Relaxed point defects in MgMoO4 (C2/m)

Each is one defect in a periodic cell, named by the atoms that it adds and removes. Nearby atoms may have rearranged, and its site needn't be the most stable one. Unless it was free, the lattice is the bulk crystal's, which may come from another functional.

Hf in place of one Mg atom (HfMg15Mo16O64, atomic moments summing to 1.8 μB), relaxed in r2SCAN:
96
Lattice="-8.2762 0 -6.6548 2.0125 -9.2765 -6.7479 -2.0125 -9.2765 6.7479" pbc="T T T"
O -6.413 -10.699 -11.385
O -6.413 -7.858 -11.384
Hf -4.854 -9.281 -10.953
O -6.069 -12.584 -9.327
O -6.067 -5.97 -9.327
O -5.452 -9.282 -9.109
Mo -5.261 -9.277 -7.223
O -4.51 -13.943 -6.95
O 0.639 -9.276 -7.003
O -4.509 -4.61 -6.951
O -4.554 -10.844 -6.864
O -4.557 -7.707 -6.872
Mg -3.161 -12.251 -6.692
Mg -3.161 -6.303 -6.692
Mg -8.241 -10.92 -6.641
Mg -8.24 -7.633 -6.641
O -6.935 -15.414 -6.476
O -6.998 -12.537 -6.458
O -1.83 -10.715 -6.479
O -1.833 -7.842 -6.478
O -6.998 -6.017 -6.458
O -6.935 -3.141 -6.478
O -6.943 -9.277 -6.339
Mo -0.957 -9.278 -6.068
Mo -6.105 -13.956 -6.027
Mo -6.104 -4.598 -6.027
O -3.259 -15.357 -4.682
O -3.323 -12.518 -4.65
O -3.323 -6.036 -4.651
O -3.257 -3.197 -4.684
O -8.47 -10.706 -4.603
O -8.47 -7.847 -4.604
O -5.898 -13.967 -4.28
Mg -1.794 -13.921 -4.32
Mg -6.925 -9.277 -4.293
O -0.698 -9.28 -4.322
O -5.897 -4.587 -4.28
Mg -1.794 -4.632 -4.32
O -5.407 -17.182 -4.074
O -0.274 -12.54 -4.084
O -0.273 -6.012 -4.082
O -5.405 -1.375 -4.076
O -5.378 -10.618 -4.03
O -5.377 -7.937 -4.031
Mo 0.979 -11.586 -3.369
Mo 0.981 -6.967 -3.369
Mo -4.094 -16.185 -3.309
Mo -9.275 -11.615 -3.282
Mo -4.133 -11.601 -3.327
Mo -4.133 -6.953 -3.328
Mo -9.276 -6.939 -3.282
Mo -4.092 -2.372 -3.308
O -2.86 -17.184 -2.575
O -8.023 -12.58 -2.562
O -2.88 -10.622 -2.627
O -2.879 -7.932 -2.627
O -8.023 -5.973 -2.562
O -2.857 -1.372 -2.576
O -2.385 -13.956 -2.375
O -7.513 -9.275 -2.358
Mg -1.354 -9.278 -2.388
O -2.39 -4.594 -2.377
Mg -6.479 -13.929 -2.337
Mg -6.48 -4.624 -2.337
O -4.981 -15.35 -1.969
O -4.949 -12.508 -2
O 0.186 -10.691 -2.036
O 0.189 -7.865 -2.037
O -4.949 -6.046 -2
O -4.985 -3.202 -1.968
Mo -2.18 -13.9 -0.629
Mo -7.309 -9.276 -0.624
Mo -2.181 -4.653 -0.631
O -1.369 -9.276 -0.262
O -1.314 -15.327 -0.151
O -1.339 -12.439 -0.223
O -6.455 -10.709 -0.175
O -6.456 -7.843 -0.173
O -1.337 -6.114 -0.23
O -1.314 -3.227 -0.154
Mg -0.036 -16.872 -0.049
Mg -5.131 -12.253 0.038
Mg -5.131 -6.3 0.038
Mg -0.035 -1.683 -0.05
O -3.819 -10.719 0.195
O -3.82 -7.834 0.194
O -3.774 -13.918 0.292
O -8.919 -9.277 0.344
O -3.774 -4.637 0.292
Mo -2.97 -9.276 0.648
O -2.781 -9.274 2.395
O -2.225 -12.615 2.656
O -2.225 -5.938 2.654
Mg -3.368 -9.277 4.332
O -1.827 -10.694 4.691
O -1.829 -7.858 4.691

Hf in place of one Mg atom (HfMg15Mo16O64, charge -2, atomic moments summing to 1.8 μB), loosely relaxed in r2SCAN:
96
Lattice="-8.2762 0 -6.6548 2.0125 -9.2765 -6.7479 -2.0125 -9.2765 6.7479" pbc="T T T"
O -6.453 -10.678 -11.361
O -6.391 -7.825 -11.393
Mg -4.9 -9.265 -10.992
Mo -7.267 -6.933 -9.944
O -6.02 -12.555 -9.315
O -5.91 -6.073 -9.202
O -5.507 -9.282 -9.063
Mo -5.307 -9.248 -7.317
O -4.501 -13.89 -6.996
O 0.634 -9.274 -6.999
O -4.486 -7.782 -6.882
O -4.497 -4.652 -6.928
O -4.401 -10.66 -6.848
Mg -3.176 -12.29 -6.702
Mg -3.086 -6.28 -6.672
Hf -8.219 -16.785 -6.628
Mg -8.237 -1.656 -6.642
O -6.902 -15.363 -6.544
O -6.938 -12.345 -6.499
O -1.777 -10.799 -6.514
O -1.899 -7.942 -6.504
O -6.97 -3.219 -6.461
O -6.905 -9.284 -6.405
O -6.95 -6.091 -6.43
Mo -0.973 -9.332 -6.063
Mo -6.107 -13.776 -5.954
Mo -6.093 -4.645 -6.011
O -3.297 -15.339 -4.682
O -8.412 -7.879 -4.666
O -3.289 -12.511 -4.649
O -8.47 -10.701 -4.637
O -3.33 -6.066 -4.638
O -3.313 -3.226 -4.629
Mg -1.761 -13.948 -4.322
Mg -6.928 -9.318 -4.257
O -0.772 -9.32 -4.328
Mg -1.741 -4.652 -4.303
O -5.908 -4.626 -4.261
O -5.861 -13.995 -4.215
O -0.225 -12.59 -4.097
O -0.306 -6.039 -4.062
O -5.361 -17.188 -4.001
O -5.384 -10.669 -4.042
O -5.376 -7.974 -4.038
O -5.376 -1.329 -4.04
Mo 1.001 -11.586 -3.374
Mo -4.115 -16.188 -3.316
Mo -9.25 -11.56 -3.254
Mo -4.12 -11.621 -3.316
Mo -9.259 -7.02 -3.333
Mo -4.149 -6.971 -3.32
Mo -4.141 -2.318 -3.321
O -2.885 -17.206 -2.623
O -8.017 -12.578 -2.568
O -2.898 -10.597 -2.624
O -2.9 -7.942 -2.597
O -8.035 -6.004 -2.638
O -2.9 -1.333 -2.598
O -2.291 -14.031 -2.418
O -7.581 -9.36 -2.394
Mg -1.339 -9.253 -2.38
O -2.371 -4.604 -2.36
Mg -6.478 -13.944 -2.31
Mg -6.523 -4.648 -2.312
O 0.165 -10.679 -2.057
O -4.913 -12.526 -1.978
O 0.118 -7.848 -1.969
O -4.96 -6.047 -2.009
O -4.968 -3.212 -1.999
O -4.912 -15.329 -1.944
Mo -2.175 -13.877 -0.642
Mo -7.27 -9.344 -0.606
Mo -2.175 -4.616 -0.615
O -1.454 -12.321 -0.248
O -6.563 -10.908 -0.191
O -1.406 -9.262 -0.244
O -6.494 -7.809 -0.234
O -1.32 -6.058 -0.172
O -1.324 -3.17 -0.162
O -1.445 -15.521 -0.144
Mg -0.045 -10.916 -0.016
Mg -0.003 -7.606 -0.006
Mg -5.235 -6.282 0.03
Mg -5.121 -12.285 0.068
O -3.83 -7.773 0.232
O -3.901 -10.651 0.267
O -3.774 -4.628 0.294
O -3.775 -13.918 0.388
O -8.929 -9.263 0.403
Mo -2.997 -9.228 0.679
O -2.755 -9.206 2.427
O -2.234 -6.048 2.599
O -2.22 -12.552 2.7
Mg -3.375 -9.298 4.341
O -1.859 -10.693 4.731
O -1.863 -7.87 4.728

Hf in place of one Mg atom (HfMg15Mo16O64, charge -1, atomic moments summing to 0.9 μB), relaxed in r2SCAN:
96
Lattice="-8.2762 0 -6.6548 2.0125 -9.2765 -6.7479 -2.0125 -9.2765 6.7479" pbc="T T T"
O -6.438 -10.69 -11.388
O -6.441 -7.867 -11.385
Hf -4.817 -9.278 -10.948
O -6.082 -12.585 -9.342
O -6.082 -5.969 -9.342
O -5.457 -9.282 -9.107
Mo -5.261 -9.278 -7.226
O 0.642 -9.276 -6.994
O -4.513 -13.942 -6.948
O -4.57 -7.707 -6.853
O -4.513 -4.611 -6.949
O -4.568 -10.848 -6.846
Mg -3.166 -12.248 -6.699
Mg -3.166 -6.308 -6.7
Mg -8.237 -10.919 -6.646
Mg -8.236 -7.635 -6.647
O -6.931 -15.42 -6.474
O -7.006 -12.545 -6.468
O -1.837 -10.712 -6.469
O -1.841 -7.846 -6.465
O -7.003 -6.012 -6.464
O -6.933 -3.136 -6.477
O -6.947 -9.278 -6.337
Mo -0.957 -9.279 -6.065
Mo -6.105 -13.959 -6.025
Mo -6.105 -4.595 -6.025
O -3.229 -15.391 -4.706
O -3.327 -12.521 -4.654
O -3.329 -6.034 -4.654
O -3.231 -3.163 -4.707
O -8.466 -10.711 -4.605
O -8.467 -7.843 -4.607
O -5.903 -13.95 -4.281
Mg -1.811 -13.948 -4.324
Mg -6.926 -9.277 -4.297
O -0.71 -9.282 -4.317
O -5.902 -4.601 -4.281
Mg -1.812 -4.606 -4.325
O -5.463 -17.137 -4.122
O -0.292 -12.537 -4.096
O -0.293 -6.015 -4.092
O -5.456 -1.413 -4.119
O -5.383 -10.621 -4.023
O -5.383 -7.933 -4.024
Mo 0.966 -11.582 -3.38
Mo 0.966 -6.971 -3.38
Mo -4.081 -16.203 -3.293
Mo -9.26 -11.618 -3.273
Mo -4.135 -11.609 -3.327
Mo -9.26 -6.936 -3.274
Mo -4.135 -6.946 -3.327
Mo -4.079 -2.353 -3.292
O -8 -12.58 -2.557
O -2.881 -10.625 -2.63
O -2.881 -7.931 -2.632
O -8 -5.974 -2.558
O -2.773 -17.117 -2.528
O -2.771 -1.434 -2.535
O -2.376 -13.929 -2.371
O -7.529 -9.276 -2.372
Mg -1.355 -9.278 -2.384
O -2.382 -4.617 -2.374
Mg -6.467 -13.963 -2.333
Mg -6.468 -4.592 -2.333
O -4.944 -12.515 -1.994
O 0.173 -10.693 -2.038
O 0.174 -7.863 -2.039
O -4.943 -6.04 -1.995
O -5.023 -3.17 -1.95
O -5.023 -15.385 -1.949
Mo -2.178 -13.896 -0.627
Mo -7.318 -9.276 -0.637
Mo -2.179 -4.656 -0.63
O -1.363 -9.276 -0.264
O -1.35 -12.428 -0.208
O -6.454 -10.708 -0.202
O -6.454 -7.845 -0.202
O -1.346 -6.123 -0.216
O -1.3 -3.234 -0.152
O -1.298 -15.316 -0.147
Mg -0.035 -16.874 -0.043
Mg -5.134 -12.251 0.048
Mg -5.133 -6.303 0.048
Mg -0.034 -1.68 -0.044
O -3.814 -10.714 0.179
O -3.813 -7.839 0.177
O -3.772 -13.922 0.289
O -8.923 -9.277 0.341
O -3.772 -4.634 0.288
Mo -2.965 -9.276 0.644
O -2.776 -9.275 2.389
O -2.208 -12.625 2.675
O -2.207 -5.928 2.673
Mg -3.379 -9.275 4.33
O -1.805 -10.692 4.695
O -1.807 -7.859 4.695

Hf in place of one Mg atom (HfMg15Mo16O64, charge +1, atomic moments summing to 0.9 μB), loosely relaxed in r2SCAN:
96
Lattice="-8.2762 0 -6.6548 2.0125 -9.2765 -6.7479 -2.0125 -9.2765 6.7479" pbc="T T T"
O -6.409 -10.698 -11.365
O -6.409 -7.86 -11.363
Hf -4.848 -9.282 -11.007
O -6.067 -12.576 -9.305
O -6.064 -5.978 -9.306
O -5.504 -9.288 -9.084
Mo -5.32 -9.278 -7.282
O 0.646 -9.277 -6.994
O -4.509 -13.926 -6.943
O -4.475 -7.844 -6.851
O -4.508 -4.629 -6.944
O -4.469 -10.704 -6.835
Mg -3.135 -12.263 -6.676
Mg -3.135 -6.292 -6.677
O -6.946 -15.393 -6.486
O -1.817 -10.721 -6.473
O -1.823 -7.84 -6.47
O -6.944 -3.16 -6.488
O -6.97 -12.498 -6.445
O -6.908 -9.278 -6.388
O -6.971 -6.055 -6.446
Mo -0.951 -9.279 -6.06
Mo -6.107 -13.945 -6.024
Mo -6.106 -4.609 -6.025
O -3.276 -15.365 -4.679
O -3.275 -3.191 -4.681
O -3.325 -12.518 -4.648
O -8.455 -10.695 -4.613
O -8.453 -7.859 -4.614
O -3.326 -6.038 -4.649
O -5.9 -13.978 -4.279
Mg -1.798 -13.938 -4.315
Mg -6.925 -9.278 -4.273
O -0.691 -9.28 -4.315
O -5.9 -4.576 -4.28
Mg -1.8 -4.617 -4.316
O -0.28 -12.558 -4.065
O -5.378 -7.941 -4.051
O -0.28 -5.997 -4.064
O -5.425 -17.19 -4.045
O -5.382 -10.619 -4.048
O -5.422 -1.367 -4.049
Mo 0.973 -11.598 -3.36
Mo 0.974 -6.955 -3.36
Mo -4.101 -16.183 -3.297
Mo -9.275 -11.606 -3.291
Mo -4.139 -11.597 -3.33
Mo -4.138 -6.959 -3.331
Mo -9.275 -6.949 -3.292
Mo -4.098 -2.375 -3.296
O -2.871 -17.19 -2.577
O -8.029 -12.579 -2.574
O -2.886 -10.621 -2.625
O -2.884 -7.932 -2.627
O -8.031 -5.974 -2.575
O -2.866 -1.367 -2.578
O -2.405 -14.006 -2.379
O -7.505 -9.275 -2.352
Mg -1.36 -9.278 -2.385
O -2.412 -4.544 -2.381
Mg -6.484 -13.916 -2.336
Mg -6.485 -4.636 -2.337
O -4.994 -15.361 -1.955
O -4.955 -12.504 -2.001
O 0.199 -10.69 -2.023
O 0.205 -7.868 -2.025
O -4.957 -6.052 -2.003
O -5 -3.191 -1.954
Mo -2.194 -13.926 -0.634
Mo -7.301 -9.276 -0.623
Mo -2.195 -4.629 -0.637
O -1.355 -9.276 -0.256
O -1.345 -6.09 -0.255
O -1.345 -12.466 -0.246
O -6.45 -10.705 -0.167
O -6.454 -7.846 -0.164
Mg -0.04 -16.862 -0.051
O -1.334 -15.346 -0.134
O -1.332 -3.211 -0.137
Mg -0.04 -1.694 -0.052
Mg -5.126 -12.254 0.04
Mg -0.021 -10.962 0.016
Mg -0.02 -7.593 0.015
Mg -5.127 -6.3 0.038
O -3.813 -10.718 0.202
O -3.816 -7.837 0.196
O -3.782 -13.918 0.296
O -3.782 -4.639 0.296
O -8.915 -9.279 0.362
Mo -2.966 -9.276 0.653
O -2.775 -9.271 2.399
O -2.224 -12.599 2.641
O -2.224 -5.957 2.638
Mg -3.362 -9.277 4.334
O -1.821 -10.694 4.691
O -1.823 -7.859 4.691

Hf in place of one Mg atom (HfMg31Mo32O128, charge +2), loosely relaxed in r2SCAN:
192
Lattice="-4.0249 0 13.4957 8.2762 9.2765 6.6548 -8.2762 9.2765 -6.6548" pbc="T T T"
Hf -6.913 9.275 -4.281
O -5.407 7.929 -4.043
O -5.411 10.626 -4.041
O -7.537 9.27 -2.359
O -4.954 6.065 -1.989
O -4.954 12.489 -1.989
Mo -2.188 4.676 -0.624
Mo -7.337 9.276 -0.551
Mo -2.188 13.877 -0.625
O -1.332 3.23 -0.183
O -1.34 6.114 -0.179
O -1.38 9.277 -0.248
O -1.341 12.438 -0.178
O -1.333 15.323 -0.184
O -6.471 7.851 -0.139
O -6.475 10.706 -0.146
Mg 0.013 7.622 0.016
Mg 0.013 10.931 0.016
Mg -5.14 6.285 0.082
Mg -5.14 12.268 0.082
O -3.839 7.835 0.223
O -3.843 10.715 0.222
O -3.779 4.655 0.303
O -8.907 9.276 0.35
O -3.779 13.897 0.303
Mo -2.979 9.276 0.671
O -0.123 1.424 2.033
O -0.124 17.127 2.032
O -5.332 6.064 2.096
O -0.19 7.861 2.055
O -0.189 10.693 2.055
O -5.332 12.489 2.096
O 2.378 4.584 2.381
O -2.786 9.277 2.413
Mg 1.345 9.276 2.408
O 2.379 13.971 2.381
Mg -3.821 4.661 2.45
Mg -8.926 9.276 2.483
Mg -3.82 13.892 2.45
O 2.901 7.935 2.629
O 2.899 10.619 2.63
O -2.263 3.293 2.681
O -2.254 5.97 2.66
O -7.389 7.944 2.69
O -7.389 10.609 2.688
O -2.253 12.584 2.659
O -2.263 15.26 2.682
Mo 4.147 6.96 3.338
Mo 4.146 11.594 3.338
Mo -1.033 2.323 3.394
Mo -6.156 6.963 3.425
Mo -1.016 6.957 3.378
Mo -6.157 11.59 3.424
Mo -1.015 11.597 3.378
Mo -1.033 16.23 3.395
O 0.215 3.291 4.091
O 0.225 5.968 4.09
O -4.919 7.942 4.142
O -4.92 10.611 4.142
O 0.226 12.585 4.09
O 0.214 15.262 4.093
Mg 1.782 4.68 4.318
O 0.755 9.276 4.346
Mg 1.782 13.874 4.318
O -4.391 4.656 4.387
O -9.487 9.276 4.414
Mg -3.36 9.277 4.364
O -4.391 13.895 4.387
O -1.812 1.421 4.722
O 3.33 6.048 4.667
O -1.838 7.857 4.706
O -1.837 10.697 4.706
O -6.989 12.487 4.75
O 3.329 12.506 4.667
O -1.814 17.132 4.722
O -6.988 6.066 4.751
Mo -4.191 4.651 6.13
Mo -9.299 9.277 6.143
Mo 0.962 9.277 6.088
Mo -4.192 13.901 6.13
O 1.765 4.624 6.445
O 6.924 9.278 6.415
O 1.765 13.93 6.446
O 1.822 7.833 6.521
O -3.386 9.277 6.507
O 1.82 10.722 6.519
O -3.337 3.205 6.564
O -3.339 6.091 6.571
O -8.458 7.847 6.618
O -8.461 10.708 6.618
O -3.339 12.462 6.572
O -3.338 15.348 6.564
Mg 3.129 6.302 6.711
Mg 3.129 12.252 6.712
Mg -2.045 1.687 6.779
Mg -7.13 6.286 6.78
Mg -2.007 7.619 6.757
Mg -2.007 10.934 6.757
Mg -7.13 12.267 6.779
Mg -2.046 16.866 6.778
O -0.685 3.181 6.926
O -0.692 6.073 6.934
O 4.473 7.832 6.935
O 4.472 10.721 6.935
O -0.692 12.481 6.934
O -0.685 15.373 6.926
O -5.842 7.834 6.995
O -0.639 9.276 7.009
O -5.844 10.718 6.994
O -5.791 4.645 7.058
O -10.921 9.276 7.118
O -5.791 13.908 7.058
Mo 0.161 4.632 7.372
Mo -4.98 9.277 7.43
Mo 5.329 9.277 7.351
Mo 0.161 13.922 7.372
O 2.948 6.041 8.749
O 2.947 12.512 8.749
O -2.174 1.41 8.798
O -2.196 7.856 8.804
O -2.196 10.697 8.804
O -2.175 17.143 8.798
O -7.333 6.056 8.856
O -7.334 12.497 8.856
O 0.359 4.631 9.115
O 5.605 9.277 9.098
O 0.359 13.924 9.115
Mg -5.785 4.616 9.191
O -4.797 9.277 9.177
Mg -0.665 9.276 9.153
Mg -5.785 13.936 9.19
O -4.245 3.294 9.409
O -4.266 5.977 9.417
O 0.89 7.934 9.369
O 0.889 10.62 9.369
O -4.265 12.577 9.417
O -4.247 15.26 9.409
Mo -3.003 2.315 10.12
Mo 2.128 6.949 10.079
Mo -3.017 6.953 10.131
Mo -3.017 11.6 10.131
Mo 2.128 11.604 10.079
Mo -3.004 16.238 10.12
Mo -8.133 6.921 10.187
Mo -8.135 11.632 10.187
O -1.766 3.288 10.844
O -1.781 5.966 10.846
O 3.384 7.927 10.781
O 3.383 10.625 10.781
O -1.78 12.586 10.846
O -1.768 15.264 10.844
O -6.928 7.936 10.883
O -6.931 10.615 10.883
Mg 4.89 9.277 11.016
Mg -0.224 4.646 11.058
O -6.419 4.703 11.124
Mg -5.323 9.277 11.123
O -1.254 9.276 11.094
O -6.419 13.848 11.124
Mg -0.224 13.907 11.058
O -3.823 1.4 11.446
O 1.308 6.049 11.411
O 1.308 12.504 11.411
O -3.824 17.153 11.446
O -3.84 7.852 11.466
O -3.84 10.702 11.466
Mo -1.054 9.277 12.838
O 4.912 9.277 13.15
O -0.251 4.624 13.214
O -0.251 13.93 13.214
O -0.204 7.83 13.278
O -0.205 10.724 13.278
Mg -4.071 1.715 13.425
Mg -4.071 16.837 13.425
Mg 1.119 6.304 13.455
Mg 1.119 12.249 13.455
O 2.448 7.832 13.631
O 2.448 10.721 13.63
O -2.69 3.157 13.683
O -2.72 6.05 13.706
O -2.719 12.503 13.707
O -2.689 15.397 13.682
O -2.656 9.276 13.761
Mo -1.851 4.614 14.128
Mo 3.298 9.277 14.067
Mo -1.851 13.94 14.129
O 0.941 6.049 15.507
O 0.941 12.503 15.507
O 3.505 9.278 15.81
O 1.37 7.932 17.553
O 1.368 10.62 17.554
Mg 2.906 9.277 17.738
